Relaxed point defects in Ca3MoO6 (R-3)

Each is one defect in a periodic cell, named by the atoms that it adds and removes. Nearby atoms may have rearranged, and its site needn't be the most stable one. Unless it was free, the lattice is the bulk crystal's, which may come from another functional.

One interstitial Mo atom (Ca24Mo9O48, atomic moments summing to 1.9 μB), loosely relaxed in HSE06:
81
Lattice="0 0 -10.9386 -9.3468 5.3964 -3.6462 9.3468 5.3964 -3.6462" pbc="T T T"
Mo -0.012 10.772 -18.103
O 0.593 9.394 -16.621
Ca -1.686 8.669 -16.09
O 3.194 8.272 -15.382
Mo -0.005 10.781 -15.136
O -1.028 9.455 -13.919
O 0.579 3.948 -13.491
O -1.504 5.615 -13.496
O 0.938 6.614 -13.549
Ca -3.731 5.931 -13.275
Ca 2.385 8.407 -13.228
Ca 5.534 5.936 -13.11
O 7.857 5.589 -12.978
Ca -1.441 3.574 -12.368
Ca -6.676 4.991 -12.449
Ca 2.311 5.078 -12.361
Ca -0.839 7.556 -12.373
O -5.535 6.909 -12.165
O 3.654 6.853 -12.157
O -3.104 7.911 -12.096
O -0.581 1.475 -11.875
O -3.668 3.976 -11.782
O 3.004 2.889 -11.714
O 5.573 3.895 -11.733
O 0.629 9.291 -11.73
O -0.984 4.293 -10.258
O -7.678 5.189 -10.278
O 1.582 5.213 -10.173
O -0.584 7.019 -10.15
O -4.113 6.696 -9.853
O 5.253 6.655 -9.873
O 3.075 8.317 -9.787
Ca -3.297 4.575 -9.61
Ca 6.103 4.558 -9.61
Ca 2.31 3.04 -9.502
Ca 0.916 8.659 -9.5
O 0.892 1.151 -9.389
Mo 0.02 5.502 -9.146
Ca -1.016 2.498 -8.81
Ca -6.119 6.273 -8.724
Ca 3.241 6.306 -8.746
Ca -2.384 7.729 -8.728
O -3.182 2.568 -8.589
O 4.095 4.142 -8.455
O -5.305 4.168 -8.469
O 0.581 4.007 -8.09
O -1.6 5.635 -8.127
O 7.736 5.603 -8.068
O 0.985 6.742 -8.063
O -0.968 9.538 -8.117
Mo 4.705 2.729 -7.353
Mo -4.704 2.721 -7.349
O -0.636 1.55 -6.629
O -3.207 7.801 -6.613
O -5.768 6.794 -6.515
O 3.728 6.804 -6.532
O 3.158 2.926 -6.243
O 5.665 3.929 -6.207
O -3.69 3.91 -6.141
Ca 0.877 3.229 -5.957
Ca -2.35 5.644 -5.973
Ca 7.067 5.732 -5.842
Ca 1.477 7.256 -5.848
Mo 4.757 8.024 -5.507
Mo 0.004 0.002 -5.347
Ca -2.4 2.359 -5.103
Ca -5.518 4.826 -5.11
Ca 3.832 4.862 -5.068
O -0.597 6.725 -4.877
O -0.926 4.122 -4.792
O 1.553 5.164 -4.806
O -7.789 5.199 -4.597
O -4.073 6.604 -4.474
O 0.99 1.304 -4.431
O 5.357 6.556 -4.438
Mo 0.011 5.356 -3.7
O -5.15 4.108 -2.96
O -2.984 2.402 -2.865
O 4.035 4.152 -2.893
Ca 1.412 1.822 -2.19
Mo 4.569 2.665 -1.856

One Mo vacancy (Ca24Mo7O48, charge -4), loosely relaxed in r2SCAN:
79
Lattice="0 0 -10.9386 -9.3468 5.3964 -3.6462 9.3468 5.3964 -3.6462" pbc="T T T"
Ca -1.317 8.982 -16.077
O 5.254 6.636 -15.378
O 2.994 8.283 -15.414
O -3.959 6.544 -15.349
Mo -0.041 5.315 -14.448
O -0.883 9.4 -13.75
O 0.951 6.582 -13.366
O 0.54 3.86 -13.315
Ca -7.546 5.13 -13.348
O -1.526 5.521 -13.278
Ca -3.796 5.862 -13.159
Ca 5.603 5.892 -13.209
Ca 2.303 8.481 -13.229
O 7.633 5.606 -12.863
Mo -4.768 2.754 -12.747
Ca 2.357 5.004 -12.387
Ca -1.498 3.31 -12.295
O 3.703 6.874 -12.158
Ca -0.785 7.588 -12.174
O -5.593 6.888 -12.097
O -3.092 7.852 -12.041
O 3.134 2.933 -11.699
O 5.634 3.867 -11.656
O -3.703 3.951 -11.671
O 0.663 9.354 -11.619
Mo -4.687 8.059 -10.98
Mo 4.673 8.075 -11.028
O -0.99 4.282 -10.235
O -7.766 5.218 -10.167
O 1.596 5.222 -10.22
O -0.58 7.116 -9.963
O 0.946 1.705 -9.939
O 5.28 6.618 -9.912
O -4.094 6.676 -9.763
O 3.203 8.293 -9.84
Ca 6.24 4.514 -9.613
Ca 2.365 3.141 -9.519
Ca -3.197 4.6 -9.509
Mo -9.288 5.375 -9.079
Mo 0.019 5.45 -9.1
Ca 0.817 8.879 -8.88
Ca -0.824 2.084 -8.76
Ca -6.164 6.267 -8.666
Ca 3.255 6.283 -8.748
Ca -2.359 7.846 -8.662
O -3.18 2.557 -8.539
O -5.303 4.159 -8.474
O 4.195 4.18 -8.403
O 7.665 5.605 -8.172
O -1.631 5.69 -8.062
O 0.542 4.023 -7.986
O 1.12 6.591 -8.049
O -0.569 1.524 -6.481
O -5.604 6.799 -6.519
O 3.712 6.756 -6.539
O -3.018 7.879 -6.52
O 0.437 8.825 -6.502
O -3.606 3.892 -6.286
O 3.098 2.907 -6.21
Ca 6.673 5.806 -6.165
O 5.578 3.869 -6.084
Ca -2.267 5.747 -5.889
Ca 0.851 3.167 -5.829
Ca 1.438 7.069 -5.845
Mo -4.642 8.07 -5.453
Ca -2.327 2.338 -5.133
Ca -5.351 4.843 -5.136
O 8.421 5.003 -5.137
Ca 3.797 4.85 -5.029
O -0.962 4.133 -4.711
O -7.346 5.176 -4.652
O 1.551 5.065 -4.615
O -0.596 6.724 -4.634
O 0.994 1.274 -4.328
O -3.155 2.594 -2.967
O -5.283 4.207 -2.88
O 4.107 4.169 -2.892
Ca 1.4 1.625 -1.893
O -0.835 1.099 -1.509

One Mo vacancy (Ca24Mo7O48, charge -2), loosely relaxed in r2SCAN:
79
Lattice="0 0 -10.9386 -9.3468 5.3964 -3.6462 9.3468 5.3964 -3.6462" pbc="T T T"
Mo -4.602 8.123 -16.387
Mo 4.56 8.146 -16.438
Ca -1.297 8.953 -16.107
O 2.968 8.344 -15.483
O 5.21 6.627 -15.397
O -3.966 6.616 -15.342
Mo -0.013 5.326 -14.484
O -0.919 9.421 -13.804
O 7.731 5.661 -13.722
Ca -7.47 5.038 -13.436
O -1.548 5.581 -13.351
O 0.967 6.59 -13.4
O 0.529 3.904 -13.303
Ca 5.511 5.923 -13.26
Ca 2.321 8.483 -13.262
Ca -3.823 5.89 -13.173
Ca -1.572 3.509 -12.351
Ca 2.356 5.031 -12.366
O 3.704 6.884 -12.168
Ca -0.801 7.583 -12.229
O -5.584 6.882 -12.068
O -3.09 7.83 -12.005
O 5.803 4.06 -11.806
O -3.753 3.964 -11.7
O 3.271 3.013 -11.577
O 0.614 9.327 -11.615
Mo 4.677 8.043 -10.993
Mo -4.67 8.025 -10.94
O -1.009 4.21 -10.221
O 1.575 5.185 -10.217
O 1.026 1.653 -10.058
O -7.755 5.207 -10.124
O -0.588 7.058 -9.972
O 5.278 6.596 -9.893
O 3.193 8.243 -9.818
O -4.114 6.619 -9.732
Ca 6.22 4.475 -9.599
Ca -3.229 4.518 -9.506
Ca 2.398 3.134 -9.422
Mo -9.29 5.374 -9.08
Mo 0.013 5.409 -9.112
Ca 0.939 8.707 -9.027
Ca -0.756 2.14 -8.86
Ca 3.285 6.233 -8.718
Ca -2.4 7.679 -8.651
Ca -6.198 6.262 -8.622
O -3.138 2.437 -8.518
O -5.288 4.133 -8.425
O 4.214 4.168 -8.334
O 7.659 5.575 -8.117
O 0.563 3.924 -8.037
O -1.615 5.593 -8.047
O 1.114 6.531 -8.048
O -0.624 1.46 -6.576
O 0.401 8.837 -6.584
O 3.688 6.759 -6.547
O -5.569 6.903 -6.505
O -2.966 7.876 -6.504
O -3.613 3.872 -6.292
O 3.113 2.885 -6.175
Ca 6.736 5.795 -6.073
O 5.65 3.835 -6.036
Ca 0.829 3.146 -5.859
Ca -2.253 5.723 -5.863
Ca 1.42 7.074 -5.861
Ca -5.363 4.89 -5.213
Ca -2.32 2.308 -5.127
Ca 3.789 4.825 -5.05
O -7.42 5.126 -4.779
O -0.959 4.122 -4.71
O 1.537 5.06 -4.657
O -0.589 6.755 -4.668
O 0.906 1.286 -4.368
O 8.241 5.431 -4.13
O -5.25 4.19 -2.989
O -3.137 2.531 -2.949
O 4.083 4.199 -2.882
Ca 1.36 1.754 -1.478
O -0.943 1.299 -1.211

One Mo vacancy (Ca24Mo7O48), loosely relaxed in r2SCAN:
79
Lattice="0 0 -10.9386 -9.3468 5.3964 -3.6462 9.3468 5.3964 -3.6462" pbc="T T T"
Mo -4.705 8.067 -16.377
Ca -1.506 8.908 -15.964
O 2.986 8.396 -15.459
O -3.98 6.591 -15.357
O 5.214 6.654 -15.361
Mo 0.052 5.376 -14.554
O -5.232 4.283 -13.804
O -0.978 9.447 -13.823
O 7.755 5.513 -13.628
O -1.52 5.654 -13.468
O 0.567 3.946 -13.402
O 0.988 6.619 -13.448
Ca 5.495 5.88 -13.233
Ca -3.771 5.96 -13.171
Ca 2.348 8.484 -13.241
Mo -4.73 2.775 -12.762
Ca -7.145 5.202 -12.629
Ca -1.521 3.576 -12.423
Ca 2.335 5.04 -12.348
Ca -0.817 7.602 -12.299
O 3.723 6.875 -12.139
O -5.57 6.886 -12.027
O -3.097 7.872 -11.981
O -3.682 3.987 -11.7
O 5.709 3.999 -11.736
O 0.666 9.32 -11.699
O 3.203 3.014 -11.536
Mo 4.718 8.063 -11.012
Mo -4.651 8.06 -10.889
O -0.973 4.184 -10.254
O -7.772 5.192 -10.254
O 1.583 5.225 -10.2
O -0.636 7.027 -10.057
O 1.146 1.549 -9.877
O 5.286 6.636 -9.865
O 3.194 8.279 -9.832
O -4.11 6.645 -9.695
Ca -3.207 4.532 -9.532
Ca 6.175 4.518 -9.543
Ca 0.989 8.557 -9.452
Ca 2.422 3.195 -9.36
Mo -9.306 5.418 -9.143
Mo -0.011 5.394 -9.122
Ca -0.748 2.117 -8.897
Ca 3.282 6.275 -8.707
Ca -2.391 7.686 -8.666
Ca -6.174 6.275 -8.555
O -3.119 2.437 -8.509
O -5.252 4.139 -8.439
O 4.2 4.202 -8.275
O 0.554 3.937 -8.051
O -1.623 5.599 -8.073
O 7.715 5.601 -8.104
O 1.042 6.6 -8.078
O 1.197 9.266 -7.091
O -0.626 1.465 -6.609
O 3.709 6.831 -6.545
O -3.075 7.861 -6.519
O -5.803 6.773 -6.303
O -3.648 3.901 -6.248
O 3.128 2.895 -6.138
O 5.674 3.87 -6.022
Ca 6.787 5.826 -6.039
Ca 1.486 7.24 -5.968
Ca 0.85 3.183 -5.881
Ca -2.261 5.726 -5.872
Ca -2.306 2.346 -5.126
Ca -5.406 4.785 -5.06
Ca 3.79 4.871 -5.064
O -0.93 4.172 -4.758
O 1.553 5.174 -4.779
O -0.512 6.862 -4.816
O 0.93 1.271 -4.452
O -7.65 4.832 -4.459
O 8.187 5.402 -4.072
O -3.125 2.549 -2.944
O 4.051 4.125 -2.893
Ca 1.362 1.631 -1.187
O -0.959 1.34 -1.023

One Mo vacancy (Ca24Mo7O48, charge +2), loosely relaxed in r2SCAN:
79
Lattice="0 0 -10.9386 -9.3468 5.3964 -3.6462 9.3468 5.3964 -3.6462" pbc="T T T"
O 0.554 9.348 -17.106
Mo -4.666 8.086 -16.396
Ca -1.511 8.878 -16.244
O -3.999 6.613 -15.368
O 5.277 6.569 -15.369
O 3.055 8.44 -15.416
O 0.616 3.903 -13.499
O 7.803 5.622 -13.467
O 0.962 6.61 -13.453
O -1.491 5.588 -13.404
Ca -3.747 5.89 -13.199
Ca 5.53 5.891 -13.202
Ca 2.444 8.342 -13.243
Ca -6.894 5.027 -12.754
Ca -1.424 3.528 -12.346
Ca 2.31 5.032 -12.325
Ca -0.842 7.509 -12.275
O -3.13 7.918 -12.157
O -5.624 6.827 -12.095
O 3.712 6.839 -12.114
O 5.773 3.967 -11.766
O 0.795 9.333 -11.813
O 3.125 2.907 -11.661
O -3.67 3.944 -11.723
Mo -4.668 8.066 -10.971
Mo 4.658 8.088 -10.991
O -0.946 4.108 -10.174
O -0.555 6.924 -10.168
O 1.614 5.159 -10.129
O -4.023 6.641 -9.877
O 3.136 8.336 -9.85
O 0.907 1.238 -9.795
O 5.185 6.681 -9.832
O 8.166 5.573 -9.659
Ca -3.18 4.515 -9.565
Ca 5.911 4.546 -9.614
Ca 2.307 3.035 -9.49
Ca 0.909 8.631 -9.504
Mo 0.019 5.378 -9.079
O -8.117 5.156 -8.874
Ca -2.315 7.744 -8.756
Ca -0.911 2.199 -8.713
Ca 3.191 6.279 -8.682
Ca -5.915 6.253 -8.601
O -3.158 2.453 -8.47
O -5.247 4.104 -8.533
O -0.943 9.576 -8.451
O 4.028 4.124 -8.402
O 7.518 5.607 -8.337
O -1.605 5.613 -8.101
O 0.575 3.88 -7.99
O 0.981 6.678 -8.043
O -3.092 7.85 -6.604
O -0.889 1.538 -6.459
O -5.645 6.793 -6.477
O 3.68 6.806 -6.497
O -3.727 3.958 -6.263
O 3.145 2.827 -6.156
O 5.631 3.903 -6.204
Ca 7.064 5.688 -6.009
Ca -2.309 5.739 -5.929
Ca 1.459 7.231 -5.869
Ca 0.848 3.096 -5.822
Mo 4.72 8.055 -5.467
Ca 3.805 4.838 -5.079
Ca -5.492 4.874 -5.101
Ca -2.505 2.455 -5.028
O -0.974 4.178 -4.779
O 1.523 5.148 -4.799
O -7.75 5.182 -4.679
O -0.593 6.859 -4.735
O 1.172 0.964 -4.406
Mo 0.008 5.37 -3.656
O -5.151 4.144 -2.986
O 4.047 4.162 -2.866
O -3.019 2.425 -2.844
Ca 1.509 1.799 -2.211
O -0.563 1.402 -1.208
Mo -0.034 0.026 -0.017

One Mo vacancy (Ca24Mo7O48, charge +4), loosely relaxed in r2SCAN:
79
Lattice="0 0 -10.9386 -9.3468 5.3964 -3.6462 9.3468 5.3964 -3.6462" pbc="T T T"
O 0.55 9.37 -17.074
Ca -1.51 8.928 -16.164
O -4.014 6.622 -15.382
O 3.032 8.479 -15.413
O 5.165 6.639 -15.259
Mo 0.002 5.399 -14.584
O -1.131 9.866 -13.899
O 7.753 5.622 -13.553
O 0.606 3.931 -13.502
O -1.517 5.599 -13.437
O 0.951 6.626 -13.426
Ca 2.509 8.257 -13.269
Ca -3.768 5.927 -13.195
Ca 5.504 5.896 -13.143
Mo 4.675 2.701 -12.762
Ca -6.903 5.066 -12.707
Ca -1.437 3.541 -12.378
Ca 2.299 5.031 -12.296
Ca -0.895 7.507 -12.321
O -5.625 6.852 -12.053
O -3.146 7.955 -12.124
O 3.726 6.829 -12.014
O -3.664 3.965 -11.757
O 5.723 3.99 -11.772
O 0.812 9.431 -11.725
O 3.133 2.927 -11.624
O -0.966 4.145 -10.216
O -0.535 6.943 -10.189
O 1.617 5.176 -10.109
O -4.013 6.662 -9.858
O 0.917 1.237 -9.798
O 3.144 8.329 -9.82
Ca 5.816 4.483 -9.66
O 5.277 6.693 -9.735
Ca -3.194 4.522 -9.582
Ca 2.299 3.045 -9.473
O 8.352 5.588 -9.489
Ca 0.916 8.576 -9.394
Mo -0.001 5.398 -9.116
Ca -0.914 2.222 -8.847
Ca -2.301 7.752 -8.758
O -8.343 5.223 -8.735
Ca -5.825 6.312 -8.567
Ca 3.193 6.275 -8.649
O -5.276 4.103 -8.494
O -3.142 2.467 -8.411
O 4.008 4.134 -8.367
O -0.917 9.562 -8.445
O -1.616 5.621 -8.121
O 0.533 3.854 -8.044
O 0.965 6.655 -8.019
Mo -4.671 2.7 -7.292
Mo 4.672 2.699 -7.29
O -3.128 7.874 -6.603
O -0.809 1.369 -6.516
O -5.722 6.808 -6.457
O 3.663 6.832 -6.476
O 5.623 3.943 -6.178
O -3.722 3.966 -6.215
O 3.14 2.839 -6.103
Ca 0.892 3.294 -5.912
Ca -2.297 5.767 -5.934
Ca 1.436 7.257 -5.859
Ca 6.9 5.733 -5.532
Ca -5.501 4.9 -5.089
Ca -2.501 2.536 -4.966
Ca 3.768 4.869 -5.037
O -0.949 4.172 -4.803
O 1.519 5.202 -4.795
O -7.752 5.171 -4.683
O -0.604 6.867 -4.728
O 1.117 0.936 -4.309
O -5.165 4.16 -2.973
O -3.032 2.321 -2.824
O 4.016 4.176 -2.849
Ca 1.512 1.872 -2.059
Mo -4.673 2.7 -1.825
O -0.554 1.426 -1.161
Mo -0.001 0 -0.004

One Mo vacancy (Ca24Mo7O48, charge -3, atomic moments summing to 0.8 μB), loosely relaxed in r2SCAN:
79
Lattice="0 0 -10.9386 -9.3468 5.3964 -3.6462 9.3468 5.3964 -3.6462" pbc="T T T"
Mo -4.594 8.097 -16.374
Ca -1.297 8.974 -16.082
O 5.27 6.63 -15.377
O 3.009 8.258 -15.39
O -3.952 6.572 -15.332
Mo -0.029 5.319 -14.448
O -0.906 9.407 -13.764
Ca -7.585 5.17 -13.444
O 0.952 6.585 -13.359
O 0.548 3.874 -13.299
O -1.535 5.524 -13.292
O 7.764 5.614 -13.194
Ca 5.622 5.893 -13.237
Ca 2.305 8.479 -13.212
Ca -3.815 5.859 -13.145
Mo -4.777 2.757 -12.742
Ca 2.373 5.025 -12.375
Ca -1.509 3.367 -12.305
O 3.729 6.872 -12.167
Ca -0.806 7.583 -12.189
O -5.645 6.893 -12.101
O -3.122 7.825 -12.02
O -3.713 3.952 -11.672
O 5.752 3.96 -11.722
O 3.245 3.002 -11.613
O 0.629 9.349 -11.604
Mo -4.719 8.035 -10.962
Mo 4.677 8.051 -11.005
O 0.912 1.787 -10.211
O -1.013 4.275 -10.226
O 1.578 5.234 -10.217
O -7.768 5.211 -10.14
O -0.596 7.111 -9.955
O 5.275 6.602 -9.888
O -4.131 6.636 -9.762
O 3.203 8.267 -9.832
Ca 6.215 4.481 -9.589
Ca 2.344 3.159 -9.496
Ca -3.217 4.559 -9.495
Mo -9.298 5.38 -9.07
Mo 0.007 5.449 -9.103
Ca 0.824 8.84 -8.908
Ca -0.792 2.128 -8.822
Ca 3.253 6.271 -8.72
Ca -2.412 7.765 -8.666
Ca -6.186 6.258 -8.619
O -3.145 2.5 -8.515
O -5.292 4.143 -8.44
O 4.175 4.166 -8.376
O 7.649 5.592 -8.152
O 0.562 3.974 -8.024
O -1.628 5.653 -8.049
O 1.1 6.569 -8.029
O -0.592 1.497 -6.532
O 3.718 6.749 -6.527
O -5.598 6.858 -6.485
O -2.986 7.864 -6.51
O 0.448 8.834 -6.525
O -3.605 3.882 -6.283
O 3.087 2.888 -6.18
Ca 6.628 5.803 -6.163
O 5.577 3.844 -6.073
Ca -2.253 5.733 -5.87
Ca 0.831 3.166 -5.84
Ca 1.446 7.079 -5.833
Ca -2.322 2.33 -5.13
Ca -5.342 4.849 -5.149
Ca 3.791 4.838 -5.014
O 8.352 5.122 -4.856
O -0.959 4.13 -4.7
O -7.362 5.154 -4.722
O 1.547 5.062 -4.618
O -0.586 6.735 -4.632
O 0.947 1.281 -4.339
O -3.149 2.59 -2.959
O -5.305 4.201 -2.885
O 4.123 4.181 -2.876
Ca 1.464 1.719 -1.724
O -0.777 1.062 -1.616

One Mo vacancy (Ca24Mo7O48, charge -1, atomic moments summing to 0.9 μB), loosely relaxed in r2SCAN:
79
Lattice="0 0 -10.9386 -9.3468 5.3964 -3.6462 9.3468 5.3964 -3.6462" pbc="T T T"
Mo -4.608 8.116 -16.391
Mo 4.58 8.14 -16.428
Ca -1.302 8.941 -16.092
O 2.975 8.367 -15.483
O -3.974 6.607 -15.355
O 5.221 6.632 -15.381
Mo -0.009 5.331 -14.49
O 7.791 5.662 -13.759
O -0.921 9.421 -13.802
O -1.537 5.584 -13.356
O 0.968 6.595 -13.409
O 0.539 3.898 -13.314
Ca 5.524 5.915 -13.251
Ca 2.321 8.482 -13.26
Ca -7.366 5.027 -13.241
Ca -3.811 5.884 -13.181
Ca -1.558 3.506 -12.35
Ca 2.355 5.042 -12.368
O 3.714 6.885 -12.165
Ca -0.804 7.58 -12.235
O -5.612 6.873 -12.086
O -3.107 7.822 -12.018
O 5.801 4.045 -11.8
O -3.742 3.962 -11.699
O 3.26 3.019 -11.584
O 0.626 9.335 -11.607
Mo 4.671 8.049 -10.992
Mo -4.682 8.017 -10.948
O -1.006 4.203 -10.219
O 1.577 5.189 -10.212
O 1.013 1.612 -10.093
O -7.773 5.215 -10.15
O -0.586 7.062 -9.976
O 5.259 6.608 -9.884
O -4.128 6.612 -9.753
O 3.179 8.269 -9.812
Ca 6.205 4.478 -9.592
Ca -3.231 4.519 -9.511
Ca 2.392 3.135 -9.449
Mo -9.299 5.375 -9.081
Mo 0.01 5.404 -9.115
Ca 0.942 8.676 -9.06
Ca -0.787 2.164 -8.829
Ca 3.273 6.241 -8.706
Ca -2.422 7.669 -8.67
Ca -6.191 6.261 -8.622
O -3.128 2.437 -8.504
O -5.286 4.133 -8.427
O 4.184 4.152 -8.36
O 0.579 3.905 -8.051
O -1.61 5.593 -8.052
O 7.66 5.58 -8.119
O 1.095 6.532 -8.037
O -0.622 1.466 -6.574
O 3.701 6.752 -6.533
O -5.648 6.881 -6.468
O -2.997 7.866 -6.523
O 0.455 8.894 -6.534
O -3.642 3.888 -6.275
O 3.111 2.88 -6.182
O 5.647 3.837 -6.061
Ca 6.728 5.806 -6.088
Ca 0.835 3.151 -5.859
Ca -2.258 5.722 -5.869
Ca 1.444 7.077 -5.859
Ca -5.389 4.883 -5.174
Ca -2.325 2.32 -5.127
Ca 3.799 4.82 -5.052
O -0.956 4.131 -4.716
O -7.486 5.136 -4.667
O 1.544 5.067 -4.663
O -0.577 6.759 -4.69
O 0.912 1.273 -4.35
O 8.217 5.434 -4.162
O -5.241 4.19 -2.979
O -3.13 2.542 -2.949
O 4.092 4.187 -2.884
Ca 1.414 1.778 -1.648
O -0.901 1.282 -1.204

One Mo vacancy (Ca24Mo7O48, charge +1, atomic moments summing to 0.9 μB), loosely relaxed in r2SCAN:
79
Lattice="0 0 -10.9386 -9.3468 5.3964 -3.6462 9.3468 5.3964 -3.6462" pbc="T T T"
Mo -4.686 8.076 -16.376
Ca -1.507 8.883 -15.952
O 2.95 8.399 -15.461
O -3.977 6.593 -15.36
O 5.212 6.68 -15.347
Mo 0.042 5.345 -14.528
O -5.285 4.293 -13.799
O -0.974 9.461 -13.83
O 7.838 5.472 -13.669
O -1.52 5.624 -13.458
O 0.569 3.91 -13.366
O 0.986 6.597 -13.446
Ca 5.526 5.881 -13.232
Ca -3.784 5.951 -13.168
Ca 2.348 8.482 -13.236
Mo -4.748 2.78 -12.759
Ca -7.101 5.219 -12.535
Ca -1.549 3.555 -12.398
Ca 2.357 5.061 -12.343
Ca -0.832 7.596 -12.329
O 3.739 6.886 -12.135
O -5.579 6.901 -12.023
O -3.108 7.871 -11.993
O -3.712 3.994 -11.694
O 5.713 4 -11.734
O 0.661 9.306 -11.708
O 3.211 3.046 -11.553
Mo -4.646 8.067 -10.878
O -0.969 4.178 -10.243
O -7.754 5.218 -10.23
O 1.604 5.245 -10.181
O -0.634 7.008 -10.088
O 1.174 1.505 -9.998
O 5.273 6.651 -9.857
O 3.191 8.326 -9.813
O -4.109 6.646 -9.702
Ca 0.972 8.523 -9.565
Ca -3.202 4.544 -9.526
Ca 6.164 4.523 -9.538
Ca 2.441 3.181 -9.402
Mo 0.002 5.388 -9.121
Ca -0.728 2.117 -8.927
Ca 3.273 6.294 -8.697
Ca -2.388 7.687 -8.676
O -3.092 2.438 -8.495
Ca -6.162 6.28 -8.541
O -5.245 4.139 -8.439
O 4.186 4.203 -8.274
O 0.592 3.922 -8.069
O -1.595 5.607 -8.07
O 7.715 5.615 -8.109
O 1.021 6.646 -8.066
Mo -4.618 2.676 -7.369
O 1.111 9.276 -7.048
O -0.599 1.465 -6.619
O 3.7 6.82 -6.525
O -3.08 7.854 -6.53
O -5.849 6.771 -6.273
O -3.649 3.917 -6.244
O 3.137 2.894 -6.124
Ca 6.755 5.847 -6.061
O 5.683 3.879 -6.023
Ca 0.866 3.18 -5.884
Ca -2.252 5.725 -5.871
Ca 1.493 7.144 -5.907
Mo 0.034 0.03 -5.492
Ca -2.308 2.356 -5.134
Ca 3.806 4.864 -5.051
Ca -5.382 4.806 -5.048
O -0.92 4.159 -4.751
O -0.507 6.844 -4.8
O 1.559 5.137 -4.747
O 0.917 1.254 -4.402
O -7.781 4.805 -4.327
O 8.176 5.387 -4.125
O -3.161 2.579 -2.957
O 4.074 4.125 -2.894
Ca 1.387 1.755 -1.397
O -0.941 1.31 -1.044

One Mo vacancy (Ca24Mo7O48, charge +3, atomic moments summing to 0.9 μB), loosely relaxed in r2SCAN:
79
Lattice="0 0 -10.9386 -9.3468 5.3964 -3.6462 9.3468 5.3964 -3.6462" pbc="T T T"
O 0.563 9.349 -17.091
Ca -1.52 8.855 -16.285
O -4.014 6.609 -15.385
O 5.295 6.568 -15.369
O 3.065 8.438 -15.417
O 0.608 3.903 -13.509
O -1.504 5.575 -13.421
O 7.81 5.626 -13.439
O 0.946 6.613 -13.442
Ca 2.462 8.299 -13.261
Ca -3.756 5.889 -13.217
Ca 5.535 5.892 -13.198
Ca -6.88 5.027 -12.76
Ca -1.431 3.526 -12.352
Ca 2.306 5.03 -12.326
Ca -0.868 7.459 -12.268
O -3.134 7.92 -12.169
O -5.622 6.831 -12.094
O 3.722 6.83 -12.103
O 5.78 3.956 -11.774
O 0.764 9.347 -11.777
O 3.122 2.914 -11.656
O -3.67 3.944 -11.738
Mo -4.667 8.067 -10.979
Mo 4.655 8.087 -10.985
Mo -0.03 0.026 -10.929
O -0.95 4.125 -10.188
O -0.549 6.942 -10.157
O 1.61 5.17 -10.131
O -4.019 6.643 -9.884
O 3.129 8.326 -9.854
O 0.914 1.24 -9.784
O 5.212 6.683 -9.816
O 8.273 5.606 -9.696
Ca -3.19 4.512 -9.575
Ca 5.873 4.52 -9.635
Ca 2.305 3.041 -9.491
Ca 0.906 8.607 -9.427
Mo 0.017 5.389 -9.09
Ca -0.908 2.23 -8.753
O -8.254 5.133 -8.845
Ca -2.318 7.742 -8.765
Ca 3.192 6.278 -8.674
Ca -5.872 6.282 -8.6
O -3.155 2.462 -8.457
O -5.28 4.108 -8.529
O 4.025 4.124 -8.405
O 7.633 5.572 -8.427
O -0.953 9.571 -8.413
O -1.607 5.61 -8.11
O 0.573 3.876 -8.01
O 0.981 6.668 -8.026
O -3.125 7.835 -6.625
O -5.696 6.802 -6.478
O 3.686 6.799 -6.491
O -0.817 1.537 -6.444
O -3.736 3.959 -6.262
O 5.64 3.909 -6.225
O 3.152 2.83 -6.147
Ca 0.889 3.206 -5.864
Ca -2.311 5.737 -5.94
Ca 7.037 5.697 -5.924
Ca 1.466 7.233 -5.859
Mo -4.675 8.087 -5.465
Mo 4.72 8.055 -5.476
Ca 3.819 4.844 -5.068
Ca -5.503 4.879 -5.111
Ca -2.505 2.485 -5.017
O -0.958 4.178 -4.803
O 1.537 5.168 -4.785
O -7.756 5.181 -4.668
O -0.595 6.854 -4.739
O 1.127 0.898 -4.413
Mo 0.003 5.374 -3.658
O -5.143 4.128 -3.002
O -3.009 2.402 -2.854
O 4.046 4.169 -2.859
Ca 1.502 1.821 -2.15
O -0.568 1.401 -1.183
